Relaxed structures from a DFT study of HCl adsorbed on hydroxylated α-Al2O3(0001), with 15.3 bridging OH per nm²

They can include metastable forms and reference structures, such as a clean host or a free molecule. Learned potentials proposed many of the starting structures, and made any amorphous part.

A slab (Al49ClH22O84), relaxed in r2SCAN+rVV10 with the first 35 atoms held:
156
Lattice="12.5758 0 0 -6.2879 10.891 0 0 0 24" pbc="T T F"
Al 0.001 0 5
Al 8.085 1.556 5
Al 3.594 3.112 5
Al -0.897 4.668 5
Al 7.187 6.224 5
Al 2.696 7.78 5
Al -1.796 9.335 5
O 11.002 0.59 5.137
O 1.299 1.069 5.137
O 3.871 1.453 5.137
O 6.511 2.146 5.137
O 9.383 2.625 5.137
O -0.621 3.009 5.137
O 2.019 3.702 5.137
O 4.892 4.181 5.137
O 7.464 4.565 5.137
O -2.472 5.258 5.137
O 0.401 5.737 5.137
O 2.972 6.121 5.137
O 5.612 6.814 5.137
O -4.091 7.293 5.137
O -1.519 7.677 5.137
O 1.121 8.369 5.137
O 3.994 8.848 5.137
O 6.565 9.233 5.137
O -3.37 9.925 5.137
O -0.498 10.404 5.137
O 2.074 10.789 5.137
Al 5.391 1.038 6.002
Al 0.899 2.594 6.002
Al 8.984 4.149 6.002
Al 4.492 5.705 6.002
Al 0.001 7.261 6.002
Al -4.49 8.817 6.002
Al 3.594 10.373 6.002
Al 2.695 0.52 6.28
Al 10.78 2.075 6.281
Al 6.289 3.632 6.282
Al 1.797 5.188 6.281
Al -2.694 6.742 6.28
Al 5.39 8.298 6.281
Al 0.9 9.854 6.281
O 4.274 0.067 7.285
O 6.788 0.559 7.278
O 9.598 0.933 7.278
O -0.214 1.621 7.28
O 2.299 2.116 7.281
O 5.104 2.487 7.282
O 7.868 3.177 7.279
O 10.382 3.671 7.275
O 0.617 4.044 7.281
O 3.375 4.733 7.283
O 5.89 5.228 7.277
O 8.699 5.601 7.277
O -1.114 6.289 7.279
O 1.399 6.783 7.278
O 4.208 7.157 7.279
O 6.971 7.846 7.281
O -3.092 8.339 7.277
O -0.282 8.712 7.277
O 2.479 9.4 7.281
O 4.993 9.893 7.277
O -4.774 10.27 7.281
Al -1.792 9.331 8.148
Al 6.286 10.889 8.149
Al 8.086 1.555 8.151
Al 3.594 3.114 8.152
Al -0.899 4.667 8.151
Al 7.188 6.222 8.152
Al 2.696 7.778 8.154
Al 5.39 1.039 8.612
Al 0.895 2.601 8.611
Al 8.981 4.151 8.61
Al 4.491 5.711 8.614
Al 0 7.259 8.613
Al -4.496 8.813 8.608
Al 3.59 10.372 8.613
O 8.358 0.121 9.462
O 11.189 0.478 9.461
O 1.121 0.977 9.473
O 3.865 1.678 9.481
O 6.693 2.035 9.466
O 9.194 2.519 9.461
O -0.629 3.23 9.456
O 2.206 3.58 9.485
O 4.711 4.077 9.461
O 7.464 4.792 9.46
O -2.288 5.145 9.464
O 0.215 5.629 9.463
O 2.97 6.346 9.463
O 5.799 6.706 9.468
O 8.301 7.188 9.465
O -1.521 7.9 9.461
O 1.306 8.257 9.466
O 3.809 8.745 9.468
O 6.57 9.463 9.466
O -3.187 9.809 9.465
O -0.686 10.298 9.464
Al 2.696 0.502 10.352
Al 10.77 2.072 10.383
Al 6.302 3.637 10.389
Al 1.797 5.19 10.396
Al -2.691 6.738 10.389
Al 5.394 8.303 10.395
Al 0.902 9.851 10.387
Al 12.557 0.028 10.722
Al 8.059 1.576 10.723
Al 3.595 3.154 10.724
Al -0.92 4.684 10.722
Al 7.168 6.25 10.724
Al 2.674 7.799 10.729
Al -1.815 9.345 10.72
O 0.626 4.198 11.55
O 4.09 -0.001 11.611
O 6.925 0.446 11.601
H 4.884 0.565 11.602
O 9.597 1.094 11.562
O -0.441 1.545 11.613
H 0.251 2.22 11.646
O 5.132 2.67 11.567
O 7.669 3.101 11.623
O -2.049 3.556 11.604
H 8.429 3.708 11.648
O 3.175 4.667 11.616
O 6.043 5.119 11.605
O 8.709 5.77 11.564
O -1.32 6.207 11.621
O 1.54 6.669 11.605
O 4.218 7.328 11.569
O 6.768 7.772 11.627
O -2.947 8.227 11.605
O -0.276 8.879 11.564
O 2.269 9.323 11.626
O 5.148 9.788 11.608
O -4.755 10.478 11.573
H 3.918 5.292 11.655
H -0.562 6.815 11.65
H 7.525 8.38 11.659
H 3.018 9.942 11.652
O 2.551 2.007 11.752
H 3.184 1.517 12.302
H 7.292 0.174 12.445
H 6.417 4.845 12.445
H -2.579 7.952 12.447
H 9.783 1.334 12.47
H 5.288 2.925 12.476
H -1.683 3.292 12.453
H 0.774 4.361 12.485
H 8.887 5.995 12.476
H 1.881 6.38 12.455
H 4.385 7.559 12.482
H -0.097 9.099 12.477
H 5.52 9.516 12.45
H -4.626 10.774 12.475
H 1.894 2.553 12.996
Cl 1.458 2.888 14.263

A slab (Al49ClH22O84), relaxed in r2SCAN+rVV10 with the first 35 atoms held:
156
Lattice="12.5758 0 0 -6.2879 10.891 0 0 0 24" pbc="T T F"
Al 0.001 0 5
Al 8.085 1.556 5
Al 3.594 3.112 5
Al -0.897 4.668 5
Al 7.187 6.224 5
Al 2.696 7.78 5
Al -1.796 9.335 5
O 11.002 0.59 5.137
O 1.299 1.069 5.137
O 3.871 1.453 5.137
O 6.511 2.146 5.137
O 9.383 2.625 5.137
O -0.621 3.009 5.137
O 2.019 3.702 5.137
O 4.892 4.181 5.137
O 7.464 4.565 5.137
O -2.472 5.258 5.137
O 0.401 5.737 5.137
O 2.972 6.121 5.137
O 5.612 6.814 5.137
O -4.091 7.293 5.137
O -1.519 7.677 5.137
O 1.121 8.369 5.137
O 3.994 8.848 5.137
O 6.565 9.233 5.137
O -3.37 9.925 5.137
O -0.498 10.404 5.137
O 2.074 10.789 5.137
Al 5.391 1.038 6.002
Al 0.899 2.594 6.002
Al 8.984 4.149 6.002
Al 4.492 5.705 6.002
Al 0.001 7.261 6.002
Al -4.49 8.817 6.002
Al 3.594 10.373 6.002
Al 2.696 0.52 6.281
Al 10.78 2.074 6.28
Al 6.288 3.631 6.281
Al 1.798 5.187 6.281
Al -2.694 6.743 6.281
Al 5.39 8.299 6.281
Al 0.899 9.855 6.281
O 4.274 0.066 7.283
O 6.789 0.56 7.277
O 9.598 0.933 7.277
O -0.215 1.621 7.28
O 2.298 2.115 7.277
O 5.107 2.489 7.279
O 7.869 3.178 7.281
O 10.382 3.671 7.277
O 0.616 4.045 7.277
O 3.378 4.733 7.281
O 5.891 5.225 7.277
O 8.7 5.603 7.281
O -1.116 6.29 7.284
O 1.398 6.783 7.278
O 4.208 7.156 7.278
O 6.973 7.844 7.28
O -3.09 8.339 7.281
O -0.285 8.71 7.282
O 2.478 9.401 7.279
O 4.992 9.894 7.276
O -4.772 10.268 7.281
Al -0.894 4.663 8.148
Al 7.184 6.222 8.149
Al 8.087 1.554 8.152
Al 3.595 3.11 8.155
Al 2.697 7.778 8.151
Al -1.795 9.338 8.152
Al -6.288 10.89 8.152
Al 5.389 1.043 8.614
Al 0.899 2.591 8.613
Al 8.979 4.145 8.609
Al 4.489 5.704 8.613
Al 0.001 7.262 8.612
Al -4.495 8.824 8.611
Al 3.592 10.374 8.61
O 8.363 0.124 9.46
O 11.187 0.478 9.464
O 1.114 0.961 9.464
O 3.869 1.678 9.464
O 6.697 2.039 9.468
O 9.2 2.52 9.465
O -0.623 3.232 9.461
O 2.205 3.589 9.467
O 4.708 4.077 9.469
O 7.469 4.796 9.466
O -2.288 5.141 9.465
O 0.213 5.63 9.465
O 2.969 6.344 9.462
O 5.8 6.701 9.461
O 8.307 7.2 9.473
O -1.524 7.901 9.48
O 1.304 8.259 9.466
O 3.804 8.743 9.462
O 6.558 9.453 9.457
O -3.183 9.803 9.485
O -0.678 10.3 9.462
Al 2.696 0.522 10.396
Al 10.784 2.07 10.389
Al 6.293 3.635 10.395
Al 1.801 5.183 10.387
Al -2.693 6.725 10.353
Al 5.381 8.295 10.383
Al 0.913 9.86 10.389
Al 12.555 0.016 10.722
Al 8.067 1.583 10.725
Al 3.573 3.131 10.73
Al -0.916 4.677 10.721
Al 7.168 6.252 10.722
Al 2.67 7.799 10.724
Al -1.794 9.377 10.724
O 6.942 0.451 11.605
O 9.608 1.102 11.564
O -0.421 1.539 11.622
O 2.44 2 11.605
O 5.117 2.661 11.57
O 7.667 3.104 11.627
O -2.048 3.559 11.605
O 0.623 4.211 11.564
O 3.168 4.655 11.627
O 6.048 5.12 11.609
O 8.72 5.81 11.574
O -1.299 6.222 11.611
O 1.536 6.669 11.601
H -0.504 6.787 11.602
O 4.208 7.318 11.562
O 6.745 7.768 11.613
H 7.438 8.445 11.646
O -0.257 8.892 11.567
O 2.28 9.324 11.623
O 5.138 9.779 11.604
H 3.04 9.931 11.648
O -4.763 10.42 11.551
O -2.214 10.889 11.616
H 4.817 0.624 11.656
H 0.336 2.147 11.651
H 8.424 3.713 11.659
H 3.917 5.274 11.652
O -2.838 8.229 11.751
H -2.204 7.74 12.301
H 7.316 0.177 12.445
H -1.68 3.284 12.448
H 1.903 6.396 12.445
H 9.786 1.327 12.476
H 2.783 1.711 12.455
H 5.283 2.894 12.483
H 0.803 4.428 12.477
H 6.42 4.849 12.451
H 8.849 6.105 12.476
H 4.394 7.556 12.47
H -0.1 9.147 12.476
H 5.503 9.515 12.453
H -4.614 10.584 12.486
H -3.501 8.765 12.999
Cl -3.936 9.093 14.266

A slab (Al49ClH22O84), relaxed in r2SCAN+rVV10 with the first 35 atoms held:
156
Lattice="12.5758 0 0 -6.2879 10.891 0 0 0 24" pbc="T T F"
Al 0.001 0 5
Al 8.085 1.556 5
Al 3.594 3.112 5
Al -0.897 4.668 5
Al 7.187 6.224 5
Al 2.696 7.78 5
Al -1.796 9.335 5
O 11.002 0.59 5.137
O 1.299 1.069 5.137
O 3.871 1.453 5.137
O 6.511 2.146 5.137
O 9.383 2.625 5.137
O -0.621 3.009 5.137
O 2.019 3.702 5.137
O 4.892 4.181 5.137
O 7.464 4.565 5.137
O -2.472 5.258 5.137
O 0.401 5.737 5.137
O 2.972 6.121 5.137
O 5.612 6.814 5.137
O -4.091 7.293 5.137
O -1.519 7.677 5.137
O 1.121 8.369 5.137
O 3.994 8.848 5.137
O 6.565 9.233 5.137
O -3.37 9.925 5.137
O -0.498 10.404 5.137
O 2.074 10.789 5.137
Al 5.391 1.038 6.002
Al 0.899 2.594 6.002
Al 8.984 4.149 6.002
Al 4.492 5.705 6.002
Al 0.001 7.261 6.002
Al -4.49 8.817 6.002
Al 3.594 10.373 6.002
Al 2.694 0.521 6.279
Al 10.78 2.075 6.28
Al 6.289 3.632 6.283
Al 1.798 5.187 6.281
Al -2.695 6.741 6.281
Al 5.39 8.298 6.282
Al 0.902 9.854 6.28
O 4.277 0.065 7.28
O 6.787 0.557 7.281
O 9.596 0.932 7.278
O -0.219 1.623 7.274
O 2.299 2.115 7.276
O 5.105 2.487 7.281
O 7.867 3.177 7.281
O 10.38 3.672 7.277
O 0.613 4.046 7.277
O 3.379 4.733 7.28
O 5.891 5.226 7.28
O 8.699 5.602 7.279
O -1.114 6.29 7.28
O 1.4 6.783 7.278
O 4.21 7.156 7.279
O 6.973 7.845 7.282
O -3.092 8.341 7.281
O -0.282 8.714 7.28
O 2.479 9.399 7.281
O 4.992 9.893 7.276
O -4.772 10.268 7.282
Al 12.57 0 8.15
Al -1.793 9.335 8.135
Al 8.088 1.555 8.153
Al 3.592 3.114 8.155
Al -0.901 4.668 8.153
Al 7.188 6.222 8.156
Al 2.701 7.777 8.154
Al 5.392 1.041 8.607
Al 0.889 2.606 8.604
Al 8.979 4.149 8.614
Al 4.492 5.702 8.616
Al 0.006 7.255 8.61
Al -4.494 8.818 8.617
Al 3.592 10.371 8.614
O 1.094 0.967 9.438
O 8.359 0.12 9.464
O 11.184 0.473 9.466
O 3.869 1.66 9.467
O 6.694 2.032 9.469
O 9.197 2.517 9.464
O -0.626 3.234 9.459
O 2.207 3.589 9.458
O 4.707 4.067 9.47
O 7.463 4.79 9.467
O -2.29 5.145 9.469
O 0.215 5.629 9.466
O 2.972 6.342 9.464
O 5.799 6.701 9.469
O 8.304 7.191 9.471
O -1.523 7.894 9.456
O 1.307 8.257 9.466
O 3.809 8.742 9.468
O 6.565 9.456 9.463
O -3.172 9.828 9.483
O -0.687 10.301 9.482
Al 2.641 0.544 10.336
Al 10.784 2.069 10.389
Al 6.292 3.629 10.398
Al 1.801 5.181 10.391
Al -2.697 6.731 10.4
Al 5.394 8.297 10.397
Al 0.917 9.851 10.392
Al 12.558 0.013 10.732
Al 8.069 1.579 10.724
Al 3.573 3.126 10.736
Al -0.919 4.683 10.726
Al 7.163 6.244 10.73
Al 2.678 7.795 10.727
Al -1.79 9.305 10.685
O -4.737 10.457 11.548
O 4.192 0.014 11.649
O 6.927 0.449 11.602
H 4.951 0.652 11.618
O 9.604 1.095 11.566
O -0.423 1.541 11.613
O 2.447 1.982 11.561
H 0.33 2.156 11.642
O 5.118 2.636 11.568
O 7.664 3.096 11.627
O -2.049 3.554 11.605
O 0.624 4.208 11.562
O 3.169 4.648 11.627
O 6.034 5.108 11.606
O 8.706 5.779 11.576
O -1.323 6.208 11.623
O 1.546 6.667 11.606
O 4.217 7.322 11.57
O 6.764 7.766 11.627
O -2.932 8.252 11.609
O -0.264 8.874 11.559
O 2.275 9.321 11.626
O 5.149 9.778 11.615
H 8.419 3.708 11.657
H 3.922 5.262 11.659
H -0.564 6.814 11.652
H 7.511 8.386 11.663
H 3.028 9.935 11.659
H -1.681 3.28 12.448
H 1.913 6.388 12.448
H 7.272 0.188 12.459
H 9.782 1.323 12.478
H 2.577 1.755 12.497
H 5.252 2.842 12.494
H 0.804 4.413 12.479
H 6.386 4.837 12.457
H 8.873 6.008 12.49
H 4.389 7.559 12.481
H -2.609 8 12.477
H -0.082 9.046 12.482
H 5.52 9.516 12.462
H -4.575 10.671 12.484
H 3.814 0.048 12.643
Cl 3.035 0.335 14.187
